Relaxed surfaces of LaAs3Li6 (P63mc)

Miller indices refer to the conventional cell with roughly a = 4.4 Å, c = 44.7 Å. A slab's termination, or an adsorbate's site, needn't be the most stable one. Unless it was free, the lattice is the bulk crystal's, which may come from another functional.

A (0001) slab (12 As, 4 La and 24 Li atoms), relaxed in r2SCAN with the first 32 atoms held:
40
Lattice="4.3658 0 0 -2.1829 3.7809 0 0 0 58.9042" pbc="T T F"
As 0 0 12.454
Li 0 2.521 12.972
Li 2.183 1.26 13.783
Li 0 0 15.032
As 0 2.521 15.889
La 2.183 1.26 17.535
As 0 0 19.62
Li 0 2.521 19.937
Li 2.183 1.26 20.936
Li 0 0 22.3
As 2.183 1.26 23.484
Li 0 2.521 23.605
Li 0 0 24.867
Li 2.183 1.26 26.171
As 0 0 27.398
Li 0 2.521 27.514
Li 2.183 1.26 28.696
Li 0 0 30.208
As 2.183 1.26 31.191
La 0 2.521 32.776
As 0 0 34.842
Li 2.183 1.26 35.361
Li 0 2.521 36.171
Li 0 0 37.42
As 2.183 1.26 38.277
La 0 2.521 39.923
As 0 0 42.009
Li 2.183 1.26 42.325
Li 0 2.521 43.325
Li 0 0 44.688
As 0 2.521 45.873
Li 2.183 1.26 45.994
Li 0 0 7.924
As 0 2.521 8.776
La 2.183 1.26 10.372
Li 0 0 47.237
Li 0 2.521 48.466
Li 2.183 1.26 49.741
As 0 0 49.848
Li 0 2.521 50.963

A (11-20) slab (60 As, 20 La and 120 Li atoms), relaxed in r2SCAN:
200
Lattice="7.5617 0 0 0 44.7769 0 0 0 24.3716" pbc="T T F"
Li 6.273 7.53 6.686
Li 1.289 29.918 6.686
Li 0.589 14.786 6.969
Li 6.973 37.174 6.969
Li 2.463 10.692 7.637
Li 5.099 33.08 7.637
Li 5.366 2.798 7.669
Li 2.463 18.352 7.723
Li 2.196 25.186 7.669
Li 5.099 40.74 7.723
As 5.003 5.59 7.774
As 0.227 9.177 7.812
As 2.652 20.832 7.782
As 2.559 27.978 7.774
As 7.335 31.565 7.812
As 4.91 43.22 7.782
As 0.244 2.117 7.914
Li 7.394 4.587 7.875
As 2.392 13.163 7.865
Li 4.807 13.42 7.864
As 0.234 17.054 7.877
Li 5.403 17.599 7.895
As 7.318 24.505 7.914
Li 0.168 26.976 7.875
As 5.17 35.552 7.865
Li 2.755 35.808 7.864
As 7.328 39.442 7.877
Li 2.159 39.988 7.895
La 2.502 0.043 7.985
Li 0.165 11.914 8.024
La 5.06 22.431 7.985
Li 7.397 34.303 8.024
La 2.584 7.287 8.083
Li 0.278 19.66 8.078
La 4.978 29.675 8.083
Li 7.283 42.049 8.078
Li 2.442 3.575 8.164
Li 5.12 25.963 8.164
Li 2.418 15.709 8.369
Li 5.144 38.097 8.369
Li 5.929 10.454 9.311
Li 1.633 32.843 9.311
Li 6.531 15.674 9.708
Li 1.031 38.062 9.708
La 6.277 0.018 9.872
As 3.866 2.05 9.904
Li 3.565 11.924 9.937
Li 3.781 19.837 9.92
La 1.285 22.406 9.872
As 3.696 24.438 9.904
Li 3.997 34.312 9.937
Li 3.78 42.226 9.92
Li 3.946 4.683 10
As 1.347 5.454 9.964
La 6.37 7.22 10.007
As 3.766 9.207 10.031
Li 1.211 9.748 10.018
As 6.165 12.954 9.974
Li 1.127 13.428 10.002
As 3.919 17.006 9.96
As 6.315 20.73 9.962
Li 3.616 27.071 10
As 6.214 27.842 9.964
La 1.192 29.609 10.007
As 3.796 31.595 10.031
Li 6.35 32.136 10.018
As 1.396 35.343 9.974
Li 6.435 35.816 10.002
As 3.643 39.395 9.96
As 1.247 43.119 9.962
Li 1.342 2.527 10.117
Li 6.447 3.343 10.091
Li 1.357 17.441 10.108
Li 6.22 24.915 10.117
Li 1.115 25.731 10.091
Li 6.205 39.83 10.108
Li 3.865 14.43 10.205
Li 3.697 36.818 10.205
Li 6.271 18.215 10.32
Li 1.29 40.603 10.32
As 0.048 2.02 12.186
Li 5.095 2.522 12.186
Li 2.627 3.524 12.186
Li 0.062 4.629 12.186
As 5.128 5.448 12.186
La 2.589 7.19 12.186
As 0.089 9.086 12.186
Li 5.201 9.749 12.186
Li 2.555 10.5 12.186
Li 7.522 11.748 12.186
Li 4.93 12.866 12.186
As 2.417 13.079 12.186
Li 7.337 14.376 12.186
Li 2.339 15.753 12.186
Li 5.135 16.57 12.186
As 0.042 16.925 12.186
Li 3.038 18.352 12.186
Li 0.147 19.801 12.186
As 2.522 20.821 12.186
La 5.057 22.319 12.186
As 7.514 24.408 12.186
Li 2.467 24.91 12.186
Li 4.935 25.913 12.186
Li 7.499 27.017 12.186
As 2.434 27.837 12.186
La 4.973 29.579 12.186
As 7.472 31.475 12.186
Li 2.361 32.137 12.186
Li 5.007 32.889 12.186
Li 0.04 34.137 12.186
Li 2.631 35.254 12.186
As 5.144 35.467 12.186
Li 0.225 36.765 12.186
Li 5.222 38.142 12.186
Li 2.426 38.958 12.186
As 7.52 39.313 12.186
Li 4.524 40.741 12.186
Li 7.415 42.189 12.186
As 5.04 43.209 12.186
La 2.504 44.707 12.186
Li 6.271 18.215 14.052
Li 1.29 40.603 14.052
Li 3.865 14.43 14.167
Li 3.697 36.818 14.167
Li 1.342 2.527 14.255
Li 6.447 3.343 14.281
As 3.766 9.207 14.34
Li 1.357 17.441 14.263
Li 6.22 24.915 14.255
Li 1.115 25.731 14.281
As 3.796 31.595 14.34
Li 6.205 39.83 14.263
Li 3.946 4.683 14.372
As 1.347 5.454 14.408
La 6.37 7.22 14.365
Li 1.211 9.748 14.353
Li 3.565 11.924 14.435
As 6.165 12.954 14.398
Li 1.127 13.428 14.37
As 3.919 17.006 14.412
As 6.315 20.73 14.409
Li 3.616 27.071 14.372
As 6.214 27.842 14.408
La 1.192 29.609 14.365
Li 6.35 32.136 14.353
Li 3.997 34.312 14.435
As 1.396 35.343 14.398
Li 6.435 35.816 14.37
As 3.643 39.395 14.412
As 1.247 43.119 14.409
La 6.277 0.018 14.499
As 3.866 2.05 14.467
Li 3.781 19.837 14.451
La 1.285 22.406 14.499
As 3.696 24.438 14.467
Li 3.78 42.226 14.451
Li 6.531 15.674 14.663
Li 1.031 38.062 14.663
Li 5.929 10.454 15.06
Li 1.633 32.843 15.06
Li 2.418 15.709 16.002
Li 5.144 38.097 16.002
Li 2.442 3.575 16.208
Li 5.12 25.963 16.208
La 2.584 7.287 16.288
Li 0.165 11.914 16.347
Li 0.278 19.66 16.293
La 4.978 29.675 16.288
Li 7.397 34.303 16.347
Li 7.283 42.049 16.293
La 2.502 0.043 16.386
La 5.06 22.431 16.386
As 0.244 2.117 16.458
Li 7.394 4.587 16.497
As 2.392 13.163 16.507
Li 4.807 13.42 16.508
As 0.234 17.054 16.495
Li 5.403 17.599 16.477
As 7.318 24.505 16.458
Li 0.168 26.976 16.497
As 5.17 35.552 16.507
Li 2.755 35.808 16.508
As 7.328 39.442 16.495
Li 2.159 39.988 16.477
As 5.003 5.59 16.597
As 0.227 9.177 16.56
Li 2.463 18.352 16.648
As 2.652 20.832 16.59
As 2.559 27.978 16.597
As 7.335 31.565 16.56
Li 5.099 40.74 16.648
As 4.91 43.22 16.59
Li 5.366 2.798 16.703
Li 2.463 10.692 16.735
Li 2.196 25.186 16.703
Li 5.099 33.08 16.735
Li 0.589 14.786 17.403
Li 6.973 37.174 17.403
Li 6.273 7.53 17.686
Li 1.289 29.918 17.686

A (0001) slab (12 As, 4 La and 24 Li atoms), relaxed in r2SCAN with the first 33 atoms held:
40
Lattice="4.3658 0 0 -2.1829 3.7809 0 0 0 59.1677" pbc="T T F"
As 0 0 12.408
Li 0 2.521 12.725
Li 2.183 1.26 13.725
Li 0 0 15.088
As 2.183 1.26 16.273
Li 0 2.521 16.393
Li 0 0 17.655
Li 2.183 1.26 18.959
As 0 0 20.186
Li 0 2.521 20.302
Li 2.183 1.26 21.484
Li 0 0 22.997
As 2.183 1.26 23.979
La 0 2.521 25.564
As 0 0 27.63
Li 2.183 1.26 28.149
Li 0 2.521 28.959
Li 0 0 30.208
As 2.183 1.26 31.066
La 0 2.521 32.711
As 0 0 34.797
Li 2.183 1.26 35.114
Li 0 2.521 36.113
Li 0 0 37.476
As 0 2.521 38.661
Li 2.183 1.26 38.782
Li 0 0 40.044
Li 0 2.521 41.348
As 0 0 42.574
Li 2.183 1.26 42.69
Li 0 2.521 43.872
Li 0 0 45.385
As 0 2.521 46.368
Li 0 0 7.856
As 0 2.521 8.711
La 2.183 1.26 10.277
La 2.183 1.26 47.929
As 0 0 50.151
Li 0 2.521 50.253
Li 2.183 1.26 51.238

A (11-21) slab (60 As, 20 La and 120 Li atoms), relaxed in r2SCAN with the first 75 atoms held:
200
Lattice="7.5617 0 0 3.7809 44.8301 0 0 0 26.4409" pbc="T T F"
Li 7.562 4.404 11.216
As 5.041 5.261 11.258
La 2.521 6.904 11.338
As 7.562 8.987 11.439
Li 5.041 9.304 11.455
Li 2.521 10.302 11.503
Li 7.562 11.664 11.57
As 2.521 12.847 11.628
Li 5.041 12.968 11.633
Li 7.562 14.228 11.695
Li 2.521 15.53 11.758
As 7.562 16.756 11.818
Li 5.041 16.872 11.824
Li 2.521 18.052 11.881
Li 7.562 19.563 11.955
As 2.521 20.545 12.003
La 5.041 22.127 12.08
As 7.562 24.191 12.181
Li 2.521 24.709 12.206
Li 5.041 25.519 12.245
Li 7.562 26.766 12.306
As 2.521 27.622 12.348
La 5.041 29.266 12.428
As 7.562 31.349 12.53
Li 10.082 31.666 12.545
Li 5.041 32.664 12.594
Li 7.562 34.026 12.66
As 5.041 35.209 12.718
Li 10.082 35.33 12.724
Li 7.562 36.59 12.785
Li 5.041 37.892 12.849
As 7.562 39.118 12.908
Li 10.082 39.234 12.914
Li 5.041 40.414 12.971
Li 7.562 41.925 13.045
As 5.041 42.907 13.093
La 10.082 44.489 13.17
As 3.781 1.723 13.271
Li 1.26 2.241 13.296
Li 6.301 3.051 13.335
Li 3.781 4.298 13.396
As 1.26 5.154 13.438
La 6.301 6.798 13.518
As 3.781 8.881 13.62
Li 1.26 9.197 13.635
Li 6.301 10.196 13.684
Li 3.781 11.557 13.75
As 6.301 12.741 13.808
Li 1.26 12.861 13.814
Li 3.781 14.122 13.875
Li 6.301 15.424 13.939
As 3.781 16.649 13.998
Li 8.822 16.765 14.004
Li 6.301 17.946 14.062
Li 3.781 19.457 14.135
As 6.301 20.438 14.183
La 8.822 22.021 14.26
As 3.781 24.085 14.361
Li 6.301 24.603 14.386
Li 8.822 25.412 14.426
Li 3.781 26.66 14.486
As 6.301 27.516 14.528
La 8.822 29.16 14.608
As 3.781 31.243 14.71
Li 6.301 31.559 14.725
Li 8.822 32.558 14.774
Li 3.781 33.919 14.84
As 8.822 35.103 14.898
Li 6.301 35.223 14.904
Li 3.781 36.483 14.965
Li 8.822 37.786 15.029
As 3.781 39.011 15.089
Li 6.301 39.127 15.094
Li 8.822 40.308 15.152
Li 3.781 41.819 15.225
Li 8.855 29.963 6.943
Li 2.61 25.135 7.853
Li 7.753 26.801 7.921
As 7.747 24.348 8.022
As 2.531 28.011 7.952
Li 2.457 7.435 8.057
As 7.324 31.498 8.188
Li 5.003 32.947 8.225
La 5.023 29.515 8.315
Li 10.33 35.555 8.324
Li 7.344 34.101 8.375
Li 5.639 22.808 8.544
As 5.167 35.44 8.452
Li 7.407 36.877 8.487
Li 5.136 38.009 8.633
Li 9.804 39.762 8.562
As 7.404 39.377 8.65
As 4.905 43.171 8.714
Li 1.563 2.621 8.758
Li 5.131 40.685 8.826
Li 7.306 41.984 8.878
As 4.002 1.989 8.98
As 1.178 5.41 9.048
La 10.055 44.719 8.965
Li 3.575 4.438 9.078
Li 6.191 3.389 9.276
As 4.006 8.987 9.279
Li 6.38 10.488 9.334
La 6.339 7.11 9.417
Li 4 11.579 9.486
As 6.216 12.966 9.521
Li 8.63 13.077 9.469
Li 3.928 14.388 9.6
As 3.861 16.866 9.715
Li 1.456 17.173 9.654
Li 6.16 15.526 9.771
Li 6.12 18.217 9.8
Li 6.186 25.081 9.827
As 6.321 20.644 9.873
La 8.742 22.405 9.899
Li 9.068 32.715 9.933
Li 3.953 19.545 10.032
Li 3.799 26.824 10.009
As 3.771 24.23 10.107
Li 8.842 25.605 10.11
As 6.303 27.735 10.206
La 8.814 29.439 10.214
As 3.824 31.42 10.375
Li 6.335 31.899 10.4
As 8.888 35.293 10.405
Li 3.888 34.136 10.492
Li 6.358 35.439 10.59
Li 3.822 36.659 10.597
Li 8.82 37.983 10.578
As 3.709 39.24 10.637
Li 6.252 39.237 10.802
Li 8.682 40.464 10.869
Li 3.752 42.036 10.863
As 8.812 42.998 10.891
La 6.258 44.601 10.88
As 7.603 1.824 11.002
Li 5.063 2.265 11.197
Li 2.591 3.092 11.202
As 8.828 42.801 15.309
Li 5.08 2.057 15.383
As 7.623 1.617 15.545
Li 2.636 2.88 15.454
La 6.267 44.382 15.46
Li 7.677 4.233 15.571
As 5.073 5.015 15.665
La 2.543 6.767 15.719
As 7.528 8.763 15.794
Li 4.999 9.25 15.79
Li 7.449 11.481 15.915
Li 4.98 12.772 15.944
As 2.445 12.619 16.14
Li 7.516 14.002 16.069
Li 5.069 16.579 16.107
Li 2.534 15.325 16.171
Li 2.63 17.851 16.191
Li 2.272 10.006 16.322
As 7.616 16.586 16.296
Li 7.544 19.358 16.333
La 5.051 21.904 16.304
Li 5.115 25.536 16.36
La 4.999 29.217 16.528
As 2.447 20.417 16.574
As 7.454 23.995 16.634
Li 2.387 24.788 16.594
Li 7.794 26.517 16.691
As 2.629 27.414 16.788
As 7.334 31.028 16.881
Li 7.353 33.649 16.902
Li 4.964 32.55 16.957
As 5.133 35.027 17.021
Li 5.17 37.6 17.017
Li 10.278 35.118 17.059
Li 7.412 36.459 17.065
As 7.457 38.95 17.214
Li 5.157 40.29 17.191
Li 7.342 41.594 17.22
Li 9.872 39.195 17.277
Li 6.196 3.033 17.371
La 10.079 44.334 17.383
As 4.923 42.739 17.484
As 4.01 1.577 17.566
La 6.333 6.725 17.635
Li 3.583 4.034 17.715
Li 1.568 2.208 17.834
As 1.196 5.033 17.848
Li 8.893 29.376 17.926
As 3.992 8.605 17.958
Li 3.971 11.236 18.031
Li 6.327 10.09 18.064
As 6.153 12.578 18.087
Li 8.554 12.66 18.223
Li 3.903 14.004 18.162
Li 6.177 15.15 18.158
Li 6.14 17.842 18.214
As 3.919 16.514 18.277
Li 1.519 16.751 18.388
Li 3.897 19.145 18.357
La 8.456 21.904 18.479
As 6.221 20.337 18.558
Li 2.464 6.925 19.033

A (11-22) slab (60 As, 20 La and 120 Li atoms), relaxed in r2SCAN with the first 74 atoms held:
200
Lattice="7.5617 0 0 0 44.9892 0 0 0 26.3024" pbc="T T F"
Li 3.781 14.178 11.197
Li 0 36.672 11.197
Li 6.301 15.476 11.324
Li 5.041 37.97 11.324
As 3.781 16.696 11.443
As 0 39.191 11.443
Li 1.26 16.812 11.454
Li 2.521 39.307 11.454
Li 6.301 17.988 11.569
Li 5.041 40.483 11.569
Li 3.781 19.494 11.716
Li 0 41.988 11.716
As 6.301 20.472 11.811
As 5.041 42.967 11.811
La 1.26 22.049 11.965
La 2.521 44.543 11.965
As 0 1.611 12.165
Li 5.041 2.127 12.215
As 3.781 24.106 12.165
Li 6.301 24.622 12.215
Li 2.521 2.934 12.294
Li 1.26 25.428 12.294
Li 0 4.177 12.415
Li 3.781 26.672 12.415
As 5.041 5.03 12.499
As 6.301 27.525 12.499
La 2.521 6.668 12.658
La 1.26 29.163 12.658
As 0 8.744 12.861
Li 5.041 9.059 12.891
As 3.781 31.238 12.861
Li 6.301 31.554 12.891
Li 2.521 10.054 12.988
Li 1.26 32.548 12.988
Li 0 11.411 13.121
Li 3.781 33.905 13.121
As 2.521 12.59 13.236
Li 5.041 12.71 13.247
As 1.26 35.084 13.236
Li 6.301 35.205 13.247
Li 0 13.966 13.37
Li 3.781 36.46 13.37
Li 2.521 15.264 13.496
Li 1.26 37.758 13.496
As 0 16.485 13.615
Li 5.041 16.6 13.627
As 3.781 38.979 13.615
Li 6.301 39.095 13.627
Li 2.521 17.776 13.741
Li 1.26 40.271 13.741
Li 0 19.282 13.888
Li 3.781 41.777 13.888
As 2.521 20.26 13.983
As 1.26 42.755 13.983
La 5.041 21.837 14.137
La 6.301 44.332 14.137
As 3.781 1.399 14.338
As 0 23.894 14.338
Li 1.26 1.915 14.388
Li 2.521 24.41 14.388
Li 6.301 2.722 14.467
Li 5.041 25.217 14.467
Li 3.781 3.965 14.588
Li 0 26.46 14.588
As 1.26 4.818 14.671
As 2.521 27.313 14.671
La 6.301 6.456 14.831
La 5.041 28.951 14.831
As 3.781 8.532 15.033
As 0 31.027 15.033
Li 1.26 8.847 15.064
Li 2.521 31.342 15.064
Li 6.301 9.842 15.161
Li 5.041 32.337 15.161
Li 6.264 7.643 7.213
Li 5.079 30.138 7.213
Li 4.948 2.754 7.887
Li 6.394 25.249 7.887
As 7.373 1.972 8.021
Li 7.363 4.425 8.038
As 3.969 24.467 8.021
Li 3.979 26.92 8.038
As 5.027 5.643 8.123
As 6.315 28.138 8.123
Li 1.921 0.407 8.465
As 0.234 9.113 8.536
Li 1.859 22.902 8.465
As 3.547 31.608 8.536
La 2.535 7.119 8.559
La 1.246 29.614 8.559
Li 2.564 10.547 8.652
Li 1.217 33.041 8.652
Li 0.226 11.688 8.848
Li 3.555 34.182 8.848
Li 4.79 13.132 8.871
Li 6.552 35.627 8.871
As 2.392 13.031 8.996
As 1.388 35.526 8.996
Li 0.102 14.442 9.121
Li 3.679 36.936 9.121
Li 2.353 15.56 9.34
Li 5.235 17.187 9.302
Li 1.428 38.054 9.34
Li 6.107 39.682 9.302
As 0.08 16.925 9.352
As 3.701 39.42 9.352
Li 2.344 18.252 9.505
Li 1.437 40.747 9.505
As 2.538 20.682 9.69
As 1.243 43.176 9.69
Li 0.172 19.562 9.792
La 4.961 22.423 9.8
Li 3.609 42.057 9.792
La 6.381 44.917 9.8
Li 1.372 2.611 9.86
Li 2.409 25.106 9.86
As 3.789 1.757 10.096
Li 3.762 4.347 10.12
As 7.553 24.251 10.096
Li 0.019 26.842 10.12
Li 6.277 3.107 10.167
Li 5.066 25.602 10.167
As 1.257 5.254 10.363
Li 6.062 10.233 10.356
As 2.524 27.749 10.363
Li 5.28 32.727 10.356
La 6.305 6.946 10.453
La 5.037 29.44 10.453
As 3.738 8.929 10.713
As 0.043 31.424 10.713
Li 1.229 9.384 10.762
Li 2.552 31.878 10.762
Li 3.667 11.636 10.965
As 6.235 12.797 10.957
Li 0.114 34.131 10.965
As 5.108 35.292 10.957
Li 1.209 12.94 11.128
Li 2.572 35.435 11.128
Li 3.692 11.204 15.285
Li 0.089 33.698 15.285
Li 1.212 12.488 15.362
Li 2.569 34.983 15.362
As 6.238 12.386 15.524
Li 3.726 13.733 15.548
As 5.104 34.88 15.524
Li 0.055 36.227 15.548
Li 6.32 15.061 15.703
Li 1.291 16.304 15.719
Li 5.023 37.556 15.703
Li 2.49 38.799 15.719
As 3.837 16.308 15.909
Li 6.409 17.574 15.867
As 7.506 38.803 15.909
Li 4.933 40.069 15.867
Li 3.764 19.071 16.078
Li 0.017 41.566 16.078
La 1.269 21.618 16.174
La 2.512 44.112 16.174
Li 2.444 2.743 16.405
As 6.227 20.124 16.37
Li 1.337 25.237 16.405
As 5.115 42.619 16.37
As 0.109 1.203 16.607
Li 5.175 1.992 16.603
As 3.672 23.698 16.607
Li 6.167 24.486 16.603
Li 7.33 3.716 16.784
La 2.561 6.419 16.751
Li 4.013 26.211 16.784
La 1.22 28.913 16.751
As 4.935 4.613 16.921
As 6.408 27.108 16.921
As 0.228 8.215 17.195
As 3.553 30.71 17.195
Li 0.159 10.839 17.344
Li 3.622 33.334 17.344
Li 2.55 9.729 17.354
Li 1.231 32.224 17.354
As 2.368 12.207 17.502
As 1.413 34.702 17.502
Li 4.776 12.253 17.612
Li 0.129 13.629 17.621
Li 6.567 34.748 17.612
Li 3.652 36.124 17.621
Li 2.399 14.772 17.702
Li 1.381 37.267 17.702
As 0.141 16.136 17.883
Li 2.363 17.464 17.883
As 3.64 38.63 17.883
Li 1.418 39.959 17.883
Li 5.303 16.344 18.002
Li 6.04 38.839 18.002
Li 6.223 6.521 18.15
Li 0.115 18.757 18.089
Li 5.12 29.016 18.15
Li 3.665 41.251 18.089
As 2.438 19.946 18.349
La 4.674 21.513 18.345
As 1.343 42.441 18.349
La 6.669 44.008 18.345
